Relaxed structures: P63/mmc Mg(10-10) on P4132 Ta3Al2C(100)

10 cells of Mg(10-10) on 3 of Ta3Al2C(100), with [0001] along [011]; the film is strained by −4.9% and −4.9% in the plane and +3.4% along its normal. The learned potential PET-MAD placed the film on the substrate, for up to three pairs of terminations. DFT then relaxed up to 6 Å on each side of the interface, with the rest of the substrate held and the rest of the film rigid, and the same atoms of each slab alone.

The interface (Al42C21Mg100Ta63), relaxed in r2SCAN+rVV10:
226
Lattice="7.0432 7.0432 0 -14.0863 7.0432 0 0 0 40.32" pbc="T T F"
Al -11.865 9.102 7.405
Al -4.822 9.102 7.405
Al 2.221 9.102 7.405
Ta -0.222 0.896 7.683
Ta -7.265 7.939 7.683
Ta -0.222 7.939 7.683
Ta -6.752 4.331 8.21
Ta 0.291 4.331 8.21
Al -9.269 5.961 8.198
Al -2.226 5.961 8.198
Al 4.817 5.961 8.198
Ta -6.752 11.374 8.21
C -0.906 2.657 8.626
C -7.95 9.7 8.626
C -0.906 9.7 8.626
Ta -12.057 6.684 8.866
Ta -5.013 6.684 8.866
Ta 2.03 6.684 8.866
Al -4.01 4.02 8.994
Al 3.033 4.02 8.994
Al -4.01 11.063 8.994
Ta -2.635 1.501 9.267
Ta -9.678 8.544 9.267
Ta -2.635 8.544 9.267
Ta 0.87 2.084 9.966
Ta -6.173 9.127 9.966
Ta 0.87 9.127 9.966
Al -7.542 6.517 10.055
Al -0.499 6.517 10.055
Al -7.542 13.56 10.055
Ta -1.425 3.837 10.452
C -11.441 7.935 10.477
C -4.397 7.935 10.477
C 2.646 7.935 10.477
Ta -8.468 10.88 10.452
Ta -1.425 10.88 10.452
Al -5.76 4.765 10.844
Al 1.283 4.765 10.844
Al -5.76 11.808 10.844
Ta -10.242 6.162 11.035
Ta -3.199 6.162 11.035
Ta 3.844 6.162 11.035
Ta -3.829 2.639 11.667
Ta -10.872 9.683 11.667
Ta -3.829 9.683 11.667
Al -1.266 1.257 11.835
Al -8.309 8.3 11.835
Al -1.266 8.3 11.835
C -2.635 4.403 12.226
Ta -12.636 7.355 12.246
Ta -5.593 7.355 12.246
Ta 1.45 7.355 12.246
C -9.678 11.446 12.226
C -2.635 11.446 12.226
Al 0.495 3.026 12.629
Al -6.548 10.069 12.629
Al 0.495 10.069 12.629
Ta -7.924 5.601 12.793
Ta -0.88 5.601 12.793
Ta -7.924 12.645 12.793
Ta -4.402 4.963 13.43
Ta 2.641 4.963 13.43
Ta -4.402 12.007 13.43
Al -10.071 7.537 13.606
Al -3.028 7.537 13.606
Al 4.016 7.537 13.606
Ta -2.082 3.206 13.996
C -6.157 6.146 14.001
C 0.882 6.158 14.002
Ta -9.117 10.249 13.987
Ta -2.082 10.249 14.002
C -6.16 13.202 13.994
Al 2.255 2.254 14.386
Al -4.789 9.292 14.395
Al 2.252 9.294 14.395
Ta -0.322 0.876 14.547
Ta -7.357 7.905 14.547
Ta -0.319 7.92 14.564
Ta -6.726 4.381 15.185
Ta 0.321 4.394 15.182
Ta -6.705 11.432 15.169
Al -9.316 5.766 15.38
Al -2.267 5.77 15.383
Al 4.772 5.772 15.371
C -7.908 9.633 15.732
C -0.889 2.607 15.754
Ta -12.023 6.715 15.785
Ta -4.982 6.705 15.796
Ta 2.064 6.712 15.799
C -0.895 9.652 15.788
Al -4.012 3.99 16.146
Al 3.006 4.019 16.139
Al -4.029 11.05 16.159
Ta -2.66 1.442 16.34
Ta -9.692 8.482 16.304
Ta -2.668 8.475 16.331
Ta 0.866 2.105 16.974
Ta -6.17 9.121 16.994
Ta 0.873 9.111 16.997
Al -7.572 6.539 17.113
Al -0.489 6.518 17.114
Al -7.546 13.563 17.075
Ta -8.488 10.876 17.376
Ta -1.456 3.821 17.457
C -11.399 7.969 17.516
Ta -1.468 10.878 17.483
C -4.377 7.936 17.566
C 2.68 7.915 17.563
Al -5.77 4.735 17.867
Al 1.276 4.714 17.985
Al -5.779 11.71 17.968
Ta -3.199 6.108 18.149
Ta -10.266 6.139 18.171
Ta 3.809 6.056 18.168
Ta -10.761 9.735 18.636
Ta -3.741 9.705 18.705
Ta -3.723 2.551 18.771
Al -1.197 1.239 18.903
Al -1.3 8.262 18.899
Al -8.291 8.364 18.893
Ta -12.705 7.224 18.967
Ta -5.662 7.171 19.053
Ta 1.414 7.261 19.122
C -2.57 4.35 19.233
C -9.541 11.377 19.18
C -2.621 11.467 19.329
Mg 0.399 10.186 19.842
Mg -7.755 12.383 19.943
Mg -0.906 5.541 20.03
Mg -8.097 5.745 20.114
Mg 0.886 2.927 20.215
Mg -6.138 9.748 20.297
Mg -4.218 4.861 20.592
Mg -4.473 12.148 20.682
Mg 4.133 7.154 20.848
Mg -3.438 7.684 20.828
Mg -10.825 7.95 20.913
Mg -1.974 2.97 21.23
Mg -2.276 10.303 21.336
Mg -9.98 10.889 21.318
Mg 2.258 9.056 21.412
Mg 1.707 5.731 21.702
Mg 0.241 0.346 21.79
Mg -0.438 7.891 21.758
Mg -8.152 8.437 21.893
Mg -5.966 6.492 22.048
Mg -6.901 11.074 23.031
Mg 1.669 2.579 23.33
Mg -6.354 3.292 23.418
Mg -0.563 4.619 23.369
Mg -8.413 5.383 23.431
Mg -4.815 8.916 23.356
Mg 5.021 5.958 23.481
Mg -2.77 6.637 23.492
Mg -10.47 7.387 23.713
Mg 2.924 7.962 23.818
Mg -3.412 3.794 24.255
Mg -1.218 1.772 24.427
Mg -2.001 9.483 24.5
Mg -9.586 10.161 24.512
Mg -4.128 11.6 24.45
Mg 2.274 5.175 24.674
Mg -13.269 6.67 24.663
Mg 0.113 7.347 24.658
Mg -7.497 8.054 24.702
Mg -5.452 5.909 24.793
Mg 0.47 3.522 26.403
Mg -7.278 4.226 26.403
Mg -1.643 5.635 26.403
Mg -9.391 6.339 26.403
Mg 3.991 7.043 26.403
Mg -3.756 7.748 26.403
Mg -11.504 8.452 26.403
Mg 1.878 9.156 26.403
Mg -5.869 9.861 26.403
Mg -7.982 11.974 26.403
Mg -0.234 0.703 27.437
Mg -2.347 2.816 27.437
Mg 3.288 4.225 27.437
Mg -4.46 4.929 27.437
Mg 1.175 6.338 27.437
Mg -6.573 7.042 27.437
Mg -0.938 8.451 27.437
Mg -8.685 9.155 27.437
Mg -3.051 10.564 27.437
Mg -5.164 12.677 27.437
Mg 1.525 2.467 29.226
Mg -6.222 3.171 29.226
Mg -0.588 4.58 29.226
Mg -8.335 5.285 29.226
Mg 5.047 5.989 29.226
Mg -2.701 6.693 29.226
Mg -10.448 7.397 29.226
Mg 2.934 8.102 29.226
Mg -4.813 8.806 29.226
Mg -6.926 10.919 29.226
Mg -1.292 1.76 30.253
Mg -3.405 3.873 30.253
Mg 2.23 5.282 30.253
Mg -5.518 5.986 30.253
Mg -13.265 6.69 30.253
Mg 0.117 7.395 30.253
Mg -7.631 8.099 30.253
Mg -1.996 9.508 30.253
Mg -9.744 10.212 30.253
Mg -4.109 11.621 30.253
Mg 0.469 3.523 32.078
Mg -7.279 4.227 32.078
Mg -1.644 5.636 32.078
Mg -9.391 6.34 32.078
Mg 3.99 7.045 32.078
Mg -3.757 7.749 32.078
Mg -11.504 8.453 32.078
Mg 1.877 9.158 32.078
Mg -5.87 9.862 32.078
Mg -7.983 11.975 32.078
Mg -0.234 0.705 33.061
Mg -2.347 2.818 33.061
Mg 3.287 4.227 33.061
Mg -4.46 4.931 33.061
Mg 1.174 6.34 33.061
Mg -6.573 7.044 33.061
Mg -0.939 8.453 33.061
Mg -8.686 9.157 33.061
Mg -3.052 10.566 33.061
Mg -5.165 12.678 33.061

The strained slab of P63/mmc Mg(10-10) alone (Mg100), relaxed in r2SCAN+rVV10:
100
Lattice="7.0432 7.0432 0 -14.0863 7.0432 0 0 0 25.6" pbc="T T F"
Mg 0.439 3.535 6.535
Mg -7.309 4.239 6.535
Mg -1.674 5.648 6.535
Mg -9.421 6.352 6.535
Mg 3.96 7.056 6.535
Mg -3.787 7.761 6.535
Mg -11.534 8.465 6.535
Mg 1.847 9.169 6.535
Mg -5.9 9.874 6.535
Mg -8.013 11.986 6.535
Mg -0.265 0.717 7.54
Mg -2.378 2.83 7.54
Mg 3.256 4.239 7.54
Mg -4.491 4.943 7.54
Mg 1.143 6.352 7.54
Mg -6.604 7.056 7.54
Mg -0.97 8.465 7.54
Mg -8.717 9.169 7.54
Mg -3.083 10.578 7.54
Mg -5.196 12.691 7.54
Mg 1.495 2.478 9.393
Mg -6.252 3.183 9.393
Mg -0.618 4.591 9.393
Mg -8.365 5.296 9.393
Mg 5.017 6 9.393
Mg -2.731 6.704 9.393
Mg -10.478 7.409 9.393
Mg 2.904 8.113 9.393
Mg -4.844 8.817 9.393
Mg -6.957 10.93 9.393
Mg -1.322 1.774 10.444
Mg -3.435 3.887 10.444
Mg 2.2 5.295 10.444
Mg -5.548 6 10.444
Mg -13.295 6.704 10.444
Mg 0.087 7.408 10.444
Mg -7.661 8.113 10.444
Mg -2.026 9.521 10.444
Mg -9.774 10.226 10.444
Mg -4.139 11.634 10.444
Mg 0.438 3.536 12.282
Mg -7.31 4.24 12.282
Mg -1.675 5.649 12.282
Mg -9.423 6.353 12.282
Mg 3.959 7.057 12.282
Mg -3.788 7.762 12.282
Mg -11.536 8.466 12.282
Mg 1.846 9.17 12.282
Mg -5.901 9.875 12.282
Mg -8.014 11.988 12.282
Mg -0.266 0.717 13.317
Mg -2.379 2.83 13.317
Mg 3.256 4.239 13.317
Mg -4.492 4.943 13.317
Mg 1.143 6.351 13.317
Mg -6.605 7.056 13.317
Mg -0.97 8.464 13.317
Mg -8.718 9.169 13.317
Mg -3.083 10.577 13.317
Mg -5.196 12.69 13.317
Mg 1.493 2.481 15.105
Mg -6.254 3.185 15.105
Mg -0.62 4.594 15.105
Mg -8.367 5.298 15.105
Mg 5.015 6.003 15.105
Mg -2.733 6.707 15.105
Mg -10.48 7.411 15.105
Mg 2.902 8.116 15.105
Mg -4.846 8.82 15.105
Mg -6.959 10.933 15.105
Mg -1.324 1.774 16.132
Mg -3.437 3.887 16.132
Mg 2.197 5.295 16.132
Mg -5.55 6 16.132
Mg -13.297 6.704 16.132
Mg 0.084 7.409 16.132
Mg -7.663 8.113 16.132
Mg -2.028 9.521 16.132
Mg -9.776 10.226 16.132
Mg -4.141 11.634 16.132
Mg 0.437 3.537 17.957
Mg -7.311 4.241 17.957
Mg -1.676 5.65 17.957
Mg -9.424 6.354 17.957
Mg 3.958 7.059 17.957
Mg -3.789 7.763 17.957
Mg -11.537 8.467 17.957
Mg 1.845 9.171 17.957
Mg -5.902 9.876 17.957
Mg -8.015 11.989 17.957
Mg -0.266 0.719 18.94
Mg -2.379 2.832 18.94
Mg 3.255 4.24 18.94
Mg -4.492 4.945 18.94
Mg 1.142 6.353 18.94
Mg -6.605 7.058 18.94
Mg -0.971 8.466 18.94
Mg -8.718 9.171 18.94
Mg -3.084 10.579 18.94
Mg -5.197 12.692 18.94

The interface (Al42C21Mg100Ta63), relaxed in r2SCAN+rVV10:
226
Lattice="7.0432 7.0432 0 -14.0863 7.0432 0 0 0 38.4" pbc="T T F"
Ta -3.662 2.653 6.531
Ta -10.705 9.696 6.531
Ta -3.662 9.696 6.531
Al -1.196 1.212 6.556
Al -8.239 8.256 6.556
Al -1.196 8.256 6.556
C -2.629 4.303 6.965
C -9.672 11.347 6.965
C -2.629 11.347 6.965
Al 0.64 3.129 7.168
Ta -12.655 7.454 7.188
Ta -5.612 7.454 7.188
Ta 1.431 7.454 7.188
Al -6.403 10.172 7.168
Al 0.64 10.172 7.168
Ta -8.093 5.542 7.528
Ta -1.05 5.542 7.528
Ta -8.093 12.586 7.528
Ta -4.342 4.992 8.142
Ta 2.701 4.992 8.142
Ta -4.342 12.035 8.142
Al -10.082 7.538 8.278
Al -3.039 7.538 8.278
Al 4.004 7.539 8.278
C -6.197 6.098 8.633
C 0.846 6.098 8.633
C -6.197 13.141 8.633
Ta -2.077 3.182 8.788
Ta -9.12 10.225 8.788
Ta -2.077 10.225 8.788
Al 2.246 2.286 9.092
Al -4.798 9.329 9.092
Al 2.246 9.329 9.092
Ta -0.327 0.844 9.304
Ta -7.37 7.887 9.304
Ta -0.327 7.887 9.304
Ta -6.73 4.438 9.887
Ta 0.313 4.438 9.887
Ta -6.73 11.481 9.887
Al -9.314 5.801 10.074
Al -2.271 5.801 10.074
Al 4.772 5.801 10.074
C -0.838 2.636 10.469
Ta -12.016 6.735 10.46
Ta -4.973 6.735 10.46
Ta 2.07 6.735 10.46
C -7.881 9.679 10.469
C -0.837 9.679 10.469
Al -4.025 4.031 10.853
Al 3.018 4.031 10.853
Al -4.025 11.074 10.853
Ta -2.631 1.446 11.062
Ta -9.674 8.489 11.062
Ta -2.631 8.489 11.062
Ta 0.88 2.08 11.669
Ta -6.163 9.123 11.669
Ta 0.88 9.123 11.669
Al -7.537 6.549 11.844
Al -0.494 6.549 11.844
Al 6.549 6.549 11.844
Ta -1.442 3.841 12.23
C -11.445 7.924 12.23
C -4.402 7.924 12.23
C 2.641 7.924 12.23
Ta -8.485 10.884 12.23
Ta -1.442 10.884 12.23
Al -5.776 4.788 12.617
Al 1.267 4.788 12.617
Al -5.776 11.832 12.617
Ta -10.248 6.172 12.774
Ta -3.194 6.166 12.783
Ta 3.836 6.172 12.788
Ta -3.831 2.65 13.436
Ta -10.883 9.704 13.419
Ta -3.84 9.704 13.414
Al -1.258 1.272 13.623
Al -8.296 8.319 13.603
Al -1.249 8.318 13.611
C -2.619 4.421 14.001
C 4.396 4.424 13.992
Ta -12.638 7.365 14.007
Ta -5.588 7.358 13.999
Ta 1.453 7.363 14.021
C -2.645 11.481 13.985
Al 0.5 3.034 14.416
Al -6.542 10.062 14.393
Al 0.512 10.063 14.408
Ta -7.915 5.6 14.55
Ta -0.851 5.599 14.589
Ta -7.929 12.641 14.568
Ta -4.396 4.956 15.171
Ta 2.64 4.984 15.2
Ta -4.428 11.997 15.151
Al -10.053 7.559 15.337
Al -3.01 7.571 15.345
Al 4.024 7.555 15.396
Ta -9.143 10.257 15.737
Ta -2.12 10.272 15.72
Ta -2.108 3.21 15.763
C -6.214 6.134 15.761
C 0.864 6.158 15.832
C -6.23 13.169 15.762
Al 2.26 2.276 16.159
Al -4.789 9.313 16.168
Al 2.247 9.292 16.221
Ta -7.344 7.946 16.333
Ta -0.307 7.963 16.337
Ta -0.314 0.908 16.366
Ta -6.818 4.363 16.904
Ta -6.782 11.344 16.91
Ta 0.254 4.351 16.99
Al -2.226 5.859 17.127
Al 4.864 5.847 17.151
Al -9.243 5.924 17.2
Ta -11.938 6.791 17.237
Ta -4.874 6.748 17.256
Ta 2.141 6.701 17.495
C -0.968 2.661 17.631
C -7.964 9.677 17.591
C -1.011 9.76 17.575
Al 3.026 4.007 17.918
Al -4.111 4.087 17.93
Al -4.141 11.164 17.902
Ta -9.699 8.56 17.981
Ta -2.684 8.594 18.002
Ta -2.66 1.488 18.084
Mg 1.012 2 18.83
Mg -5.94 8.835 18.834
Mg 0.799 9.318 18.776
Mg -0.426 6.666 19.065
Mg -7.074 13.392 19.183
Mg -1.625 11.115 19.268
Mg -1.445 3.876 19.412
Mg -8.083 10.624 19.548
Mg -6.167 5.521 19.73
Mg 4.171 5.809 19.822
Mg -3.363 6.327 19.763
Mg -10.939 6.508 19.887
Mg 1.386 4.777 20.215
Mg 2.214 7.626 20.309
Mg -8.27 7.583 20.65
Mg -3.992 3.369 20.742
Mg -10.556 9.68 20.673
Mg -4.135 10.447 20.702
Mg -1.701 1.2 20.954
Mg -1.703 8.508 20.953
Mg -7.94 4.091 22.281
Mg -4.501 7.524 22.291
Mg -12.404 8.003 22.296
Mg -6.613 9.597 22.296
Mg -0.189 3.258 22.43
Mg -2.243 5.436 22.36
Mg -8.639 11.778 22.376
Mg -10.124 6.001 22.627
Mg 1.069 8.946 22.578
Mg 3.322 6.739 22.749
Mg 2.591 3.876 23.447
Mg -5.115 4.706 23.43
Mg 0.505 6.062 23.406
Mg -7.252 6.797 23.535
Mg -9.402 8.863 23.489
Mg -5.851 12.305 23.484
Mg -3.025 2.566 23.56
Mg -3.705 10.212 23.623
Mg 6.143 7.446 23.709
Mg -1.622 8.136 23.776
Mg 0.817 2.193 25.374
Mg -1.296 4.306 25.374
Mg -9.044 5.01 25.374
Mg 4.338 5.714 25.374
Mg -3.409 6.419 25.374
Mg -11.157 7.123 25.374
Mg 2.225 7.827 25.374
Mg -5.522 8.532 25.374
Mg 0.112 9.94 25.374
Mg -7.635 10.645 25.374
Mg -2 1.487 26.409
Mg -4.113 3.6 26.409
Mg 1.522 5.008 26.409
Mg -6.226 5.713 26.409
Mg -0.591 7.122 26.409
Mg -8.339 7.826 26.409
Mg -2.704 9.234 26.409
Mg -10.451 9.939 26.409
Mg -4.817 11.347 26.409
Mg -6.93 13.46 26.409
Mg -0.241 3.251 28.197
Mg -2.354 5.364 28.197
Mg -10.101 6.068 28.197
Mg 3.281 6.773 28.197
Mg -4.467 7.477 28.197
Mg -12.214 8.181 28.197
Mg 1.168 8.886 28.197
Mg -6.58 9.59 28.197
Mg -0.945 10.998 28.197
Mg -8.692 11.703 28.197
Mg -3.058 2.544 29.224
Mg 2.576 3.953 29.224
Mg -5.171 4.657 29.224
Mg 0.464 6.066 29.224
Mg -7.284 6.77 29.224
Mg 6.098 7.474 29.224
Mg -1.649 8.178 29.224
Mg -9.397 8.883 29.224
Mg -3.762 10.291 29.224
Mg -5.875 12.404 29.224
Mg 0.816 2.194 31.049
Mg -1.297 4.307 31.049
Mg -9.045 5.011 31.049
Mg 4.337 5.715 31.049
Mg -3.41 6.42 31.049
Mg -11.157 7.124 31.049
Mg 2.224 7.829 31.049
Mg -5.523 8.533 31.049
Mg 0.111 9.941 31.049
Mg -7.636 10.646 31.049
Mg -2 1.489 32.032
Mg -4.113 3.602 32.032
Mg 1.521 5.01 32.032
Mg -6.226 5.715 32.032
Mg -0.592 7.123 32.032
Mg -8.339 7.828 32.032
Mg -2.705 9.236 32.032
Mg -10.452 9.941 32.032
Mg -4.818 11.349 32.032
Mg -6.931 13.462 32.032

The interface (Al42C21Mg100Ta63), relaxed in r2SCAN+rVV10:
226
Lattice="7.0432 7.0432 0 -14.0863 7.0432 0 0 0 40.32" pbc="T T F"
C -2.559 4.613 7.416
C 4.484 4.613 7.416
Ta -12.519 7.379 7.402
Ta -5.476 7.379 7.402
Ta 1.567 7.379 7.402
C -2.559 11.656 7.416
Al 0.409 2.927 7.503
Al -6.634 9.97 7.503
Al 0.409 9.97 7.503
Ta -7.771 5.473 7.641
Ta -0.728 5.473 7.641
Ta -7.771 12.516 7.641
Ta -4.422 4.923 8.215
Ta 2.621 4.923 8.215
Ta -4.422 11.966 8.215
Al -9.955 7.565 8.351
Al -2.911 7.565 8.351
Al 4.132 7.565 8.351
C -6.141 6.149 8.893
C 0.902 6.149 8.893
C -6.141 13.192 8.893
Ta -2.094 3.265 8.977
Ta -9.137 10.308 8.977
Ta -2.094 10.308 8.977
Al -11.815 9.302 9.284
Al -4.772 9.302 9.284
Al 2.271 9.302 9.284
Ta -0.341 0.856 9.42
Ta -7.384 7.899 9.42
Ta -0.341 7.899 9.42
Ta -6.728 4.433 10.075
Ta 0.315 4.433 10.075
Ta -6.728 11.476 10.075
Al -9.319 5.817 10.238
Al -2.276 5.817 10.238
Al 4.767 5.817 10.238
C -0.85 2.637 10.63
Ta -11.995 6.721 10.639
Ta -4.952 6.721 10.639
Ta 2.091 6.721 10.639
C -7.893 9.68 10.63
C -0.85 9.68 10.63
Al -4.024 4.032 11.019
Al 3.019 4.032 11.019
Al -4.024 11.075 11.019
Ta -2.628 1.437 11.209
Ta -9.672 8.48 11.209
Ta -2.628 8.48 11.209
Ta 0.874 2.072 11.839
Ta -6.169 9.115 11.839
Ta 0.874 9.115 11.839
Al -7.537 6.548 12.007
Al -0.494 6.548 12.007
Al 6.549 6.548 12.007
Ta -1.442 3.841 12.39
C -11.445 7.924 12.39
C -4.402 7.924 12.39
C 2.641 7.924 12.39
Ta -8.485 10.884 12.39
Ta -1.442 10.884 12.39
Al -5.776 4.788 12.777
Al 1.267 4.788 12.777
Al -5.776 11.832 12.777
Ta -10.246 6.163 12.952
Ta -3.203 6.163 12.952
Ta 3.841 6.163 12.952
Ta -3.835 2.64 13.607
Ta -10.888 9.69 13.592
Ta -3.842 9.687 13.59
Al -8.315 8.311 13.747
Al -1.271 1.263 13.775
Al -1.262 8.306 13.767
Ta -12.636 7.363 14.148
Ta -5.588 7.353 14.139
C -2.629 4.392 14.178
C 4.395 4.404 14.165
Ta 1.454 7.363 14.163
C -2.646 11.435 14.158
Al -6.544 10.07 14.53
Al 0.502 3.027 14.558
Al 0.506 10.066 14.56
Ta -7.935 5.581 14.702
Ta -0.871 5.585 14.741
Ta -7.93 12.634 14.723
Ta -4.402 4.963 15.373
Ta 2.635 4.975 15.382
Ta -4.405 12.019 15.36
Al -10.08 7.554 15.502
Al -3.025 7.551 15.514
Al 4.004 7.558 15.54
C -6.179 6.15 15.907
Ta -9.134 10.236 15.929
Ta -2.097 10.238 15.946
C -6.165 13.215 15.924
Ta -2.092 3.187 15.98
C 0.881 6.177 15.968
Al -11.842 9.277 16.34
Al -4.786 9.294 16.305
Ta -7.382 7.904 16.382
Al 2.238 9.293 16.378
Ta -0.333 0.863 16.46
Ta -0.335 7.929 16.462
Ta -6.779 4.387 17.122
Ta 0.306 4.354 17.14
Ta -6.738 11.426 17.103
Al -9.355 5.801 17.246
Al -2.253 5.824 17.266
Al 4.796 5.832 17.283
Ta -11.982 6.755 17.622
Ta -4.946 6.767 17.565
C -7.914 9.666 17.644
C -0.882 2.6 17.741
Ta 2.084 6.763 17.686
C -0.939 9.706 17.733
Al 2.98 3.945 18.084
Al -4.135 4.008 18.119
Al -4.119 11.011 18.101
Ta -9.676 8.497 18.186
Ta -2.694 8.518 18.212
Ta -2.673 1.47 18.261
Ta -6.161 9.031 18.688
Ta 0.895 1.976 18.846
Al -7.586 6.663 18.884
Ta 0.795 9.154 18.857
Al -0.428 6.618 19.026
Al -7.386 13.576 19.063
Mg -8.441 10.873 19.409
Mg -1.386 3.817 19.5
Mg -1.56 10.993 19.543
Mg -3.158 6.141 20
Mg 3.905 6.089 20.019
Mg 1.346 4.746 20.074
Mg -5.812 5.163 20.075
Mg -10.326 6.426 20.223
Mg -5.61 11.543 20.312
Mg -3.865 2.958 20.776
Mg -10.709 9.525 20.781
Mg -1.467 1.186 21.044
Mg -7.868 8.417 21.02
Mg -1.483 8.362 20.962
Mg 1.606 7.498 21.112
Mg -4.529 8.516 21.122
Mg 0.746 2.701 21.946
Mg 0.46 10.241 21.923
Mg -1.007 5.449 21.996
Mg -8.096 12.345 21.992
Mg -2.882 11.005 22.659
Mg 3.033 4.611 23.021
Mg -4.403 5.325 23.035
Mg -12.197 6.142 23.024
Mg -6.002 10.248 23.197
Mg -2.337 3.08 23.483
Mg -6.697 7.242 23.486
Mg -8.904 9.495 23.553
Mg -0.36 0.836 23.813
Mg 0.993 6.647 23.807
Mg -1.132 8.694 23.811
Mg 3.911 7.214 24.31
Mg -9.531 6.598 24.45
Mg -4.035 8.294 24.467
Mg -11.636 8.804 24.49
Mg 1.87 9.477 24.527
Mg -7.371 4.513 24.582
Mg 0.319 3.868 24.67
Mg -1.92 5.987 24.752
Mg -7.908 12.089 24.81
Mg -1.395 2.041 26.407
Mg -3.508 4.154 26.407
Mg 2.127 5.562 26.407
Mg -5.621 6.267 26.407
Mg -13.368 6.971 26.407
Mg 0.014 7.675 26.407
Mg -7.734 8.38 26.407
Mg -2.099 9.788 26.407
Mg -9.847 10.493 26.407
Mg -4.212 11.901 26.407
Mg 1.423 2.744 27.442
Mg -6.324 3.448 27.442
Mg -0.69 4.856 27.442
Mg -8.437 5.561 27.442
Mg 4.945 6.265 27.442
Mg -2.803 6.969 27.442
Mg -10.55 7.674 27.442
Mg 2.832 8.378 27.442
Mg -4.916 9.082 27.442
Mg -7.029 11.195 27.442
Mg -0.339 0.986 29.23
Mg -2.452 3.099 29.23
Mg 3.182 4.508 29.23
Mg -4.565 5.212 29.23
Mg 1.069 6.62 29.23
Mg -6.678 7.325 29.23
Mg -1.044 8.733 29.23
Mg -8.791 9.438 29.23
Mg -3.157 10.846 29.23
Mg -5.269 12.959 29.23
Mg 0.365 3.8 30.257
Mg -7.382 4.505 30.257
Mg -1.748 5.913 30.257
Mg -9.495 6.618 30.257
Mg 3.887 7.322 30.257
Mg -3.861 8.026 30.257
Mg -11.608 8.731 30.257
Mg 1.774 9.435 30.257
Mg -5.974 10.139 30.257
Mg -8.087 12.252 30.257
Mg -1.396 2.042 32.082
Mg -3.509 4.155 32.082
Mg 2.126 5.564 32.082
Mg -5.622 6.268 32.082
Mg -13.369 6.972 32.082
Mg 0.013 7.676 32.082
Mg -7.735 8.381 32.082
Mg -2.1 9.789 32.082
Mg -9.847 10.494 32.082
Mg -4.213 11.902 32.082
Mg 1.423 2.745 33.065
Mg -6.325 3.45 33.065
Mg -0.69 4.858 33.065
Mg -8.438 5.563 33.065
Mg 4.944 6.267 33.065
Mg -2.803 6.971 33.065
Mg -10.551 7.676 33.065
Mg 2.831 8.38 33.065
Mg -4.916 9.084 33.065
Mg -7.029 11.197 33.065
